Relaxed structures: I41/a ZrGeO4(001) on Pnma BaCl2(100)

2 cells of ZrGeO4(001) on 1 of BaCl2(100), with [100] along [010]; the film is strained by −3.2% and −3.3% in the plane and +3.1% along its normal. The learned potential PET-MAD placed the film on the substrate, for up to three pairs of terminations. DFT then relaxed up to 6 Å on each side of the interface, with the rest of the substrate held and the rest of the film rigid, and the same atoms of each slab alone.

The interface (10 Ba, 20 Cl, 14 Ge, 56 O and 14 Zr atoms), relaxed in r2SCAN+rVV10:
114
Lattice="4.7076 0 0 0 9.4223 0 0 0 51.2" pbc="T T F"
Cl 1.181 3.008 6.516
Cl 1.178 8.67 6.766
Ba 3.529 1.213 7.739
Ba 1.175 5.857 8.013
Cl 3.528 4.163 8.812
Cl 3.533 7.834 9.547
Cl 1.178 1.58 10.1
Cl 1.177 5.383 11.052
Ba 1.177 8.303 11.844
Ba 3.531 3.592 11.861
Cl 3.531 0.652 12.683
Cl 3.531 6.326 13.577
Cl 1.177 3.096 14.039
Cl 1.177 8.771 14.932
Ba 3.531 1.12 15.772
Ba 1.177 5.831 15.755
Cl 3.531 4.059 16.595
Cl 3.531 7.808 17.488
Cl 1.177 1.615 17.951
Cl 1.177 5.363 18.844
Ba 3.531 3.592 19.684
Ba 1.177 8.303 19.667
Cl 3.54 0.647 20.484
Cl 3.538 6.33 21.425
Cl 1.125 3.082 21.869
Cl 1.257 8.837 22.736
Ba 3.609 1.087 23.559
Ba 1.167 5.87 23.659
Cl 3.402 3.907 24.336
Cl 3.674 7.688 24.881
O 1.64 2.455 26.444
O 3.934 0.622 26.453
O 1.635 7.028 26.543
O 4.025 5.166 26.661
Ge 0.498 1.46 27.319
Zr 2.887 8.452 27.38
Zr 2.86 3.757 27.487
Ge 0.494 6.127 27.483
O 1.361 0.171 28.151
O 4.364 2.645 28.323
O 1.389 4.896 28.365
O 4.327 7.374 28.352
O 3.692 0.156 29.242
O 2.026 2.656 29.264
O 3.702 4.866 29.322
O 2.005 7.388 29.266
Ge 2.874 1.408 30.138
Zr 0.493 8.485 30.149
Zr 0.514 3.768 30.173
Ge 2.848 6.138 30.159
O 1.604 0.593 31.02
O 4.107 2.236 31.056
O 1.605 5.311 31.067
O 4.102 6.965 31.057
O 1.603 2.958 31.986
O 4.113 4.592 31.985
O 1.603 7.669 31.986
O 4.113 9.303 31.985
Zr 0.505 1.418 32.88
Ge 2.858 3.775 32.886
Zr 0.505 6.129 32.88
Ge 2.858 8.486 32.886
O 2.026 0.31 33.782
O 3.688 2.524 33.781
O 2.026 5.021 33.782
O 3.688 7.235 33.781
O 4.38 0.311 34.702
O 1.333 2.524 34.702
O 4.38 5.022 34.702
O 1.333 7.235 34.702
Zr 2.857 1.42 35.604
Ge 0.504 3.775 35.598
Zr 2.857 6.131 35.604
Ge 0.504 8.486 35.598
O 3.958 2.959 36.498
O 1.76 4.59 36.497
O 3.958 7.67 36.498
O 1.76 9.302 36.497
O 3.957 0.603 37.426
O 1.759 2.237 37.426
O 3.957 5.314 37.426
O 1.759 6.948 37.426
Ge 0.504 1.419 38.326
Zr 2.859 3.774 38.321
Ge 0.504 6.13 38.326
Zr 2.859 8.485 38.321
O 1.334 0.169 39.221
O 4.38 2.666 39.223
O 1.334 4.88 39.221
O 4.38 7.377 39.223
O 3.684 0.16 40.154
O 2.029 2.679 40.154
O 3.684 4.871 40.154
O 2.029 7.39 40.154
Ge 2.855 1.419 41.04
Zr 0.501 3.774 41.046
Ge 2.855 6.13 41.04
Zr 0.501 8.485 41.046
O 1.585 0.591 41.903
O 4.128 2.244 41.904
O 1.585 5.303 41.903
O 4.128 6.956 41.904
O 1.665 2.917 42.931
O 4.049 4.63 42.93
O 1.665 7.628 42.931
O 4.049 9.341 42.93
Zr 0.503 1.417 43.688
Zr 0.503 6.129 43.688
Ge 2.857 3.774 43.919
Ge 2.857 8.485 43.919
O 1.837 0.262 44.702
O 3.877 2.576 44.703
O 1.837 4.973 44.702
O 3.877 7.287 44.703

The strained slab of I41/a ZrGeO4(001) alone (14 Ge, 56 O and 14 Zr atoms), relaxed in r2SCAN+rVV10:
84
Lattice="4.7076 0 0 0 9.4223 0 0 0 32" pbc="T T F"
O 4.009 0.39 6.895
O 1.702 2.421 6.895
O 4.009 5.101 6.895
O 1.702 7.132 6.895
Ge 0.501 1.406 7.676
Ge 0.501 6.117 7.676
Zr 2.855 3.761 7.901
Zr 2.855 8.472 7.901
O 1.359 0.217 8.67
O 4.352 2.594 8.67
O 1.359 4.929 8.67
O 4.352 7.305 8.67
O 3.682 0.129 9.692
O 2.029 2.682 9.692
O 3.681 4.84 9.692
O 2.029 7.394 9.692
Ge 2.855 1.405 10.549
Ge 2.855 6.116 10.549
Zr 0.501 3.76 10.557
Zr 0.501 8.471 10.557
O 1.6 0.581 11.445
O 4.109 2.229 11.445
O 1.6 5.292 11.445
O 4.109 6.94 11.445
O 1.599 2.944 12.384
O 4.109 4.578 12.383
O 1.599 7.655 12.384
O 4.109 9.289 12.383
Zr 0.501 1.404 13.278
Ge 2.854 3.76 13.284
Zr 0.501 6.115 13.278
Ge 2.854 8.471 13.284
O 2.022 0.296 14.181
O 3.684 2.51 14.179
O 2.022 5.007 14.181
O 3.684 7.221 14.179
O 4.376 0.297 15.1
O 1.329 2.51 15.101
O 4.376 5.008 15.1
O 1.329 7.221 15.101
Zr 2.854 1.406 16.003
Ge 0.501 3.76 15.996
Zr 2.854 6.117 16.003
Ge 0.501 8.472 15.996
O 3.954 2.944 16.896
O 1.757 4.576 16.895
O 3.954 7.656 16.896
O 1.757 9.287 16.895
O 3.953 0.588 17.824
O 1.755 2.222 17.824
O 3.953 5.299 17.824
O 1.755 6.933 17.824
Ge 0.5 1.404 18.724
Zr 2.855 3.759 18.719
Ge 0.5 6.115 18.724
Zr 2.855 8.47 18.719
O 1.33 0.154 19.619
O 4.376 2.651 19.621
O 1.33 4.865 19.619
O 4.376 7.362 19.621
O 3.68 0.146 20.552
O 2.025 2.664 20.553
O 3.68 4.857 20.552
O 2.025 7.376 20.553
Ge 2.851 1.404 21.439
Zr 0.497 3.759 21.445
Ge 2.851 6.115 21.439
Zr 0.497 8.471 21.445
O 1.581 0.577 22.301
O 4.124 2.23 22.302
O 1.581 5.288 22.301
O 4.124 6.941 22.302
O 1.662 2.902 23.329
O 4.045 4.615 23.328
O 1.662 7.614 23.329
O 4.045 9.326 23.328
Zr 0.499 1.403 24.086
Zr 0.499 6.114 24.086
Ge 2.853 3.759 24.317
Ge 2.853 8.47 24.317
O 1.833 0.247 25.1
O 3.873 2.562 25.101
O 1.833 4.958 25.1
O 3.873 7.273 25.101
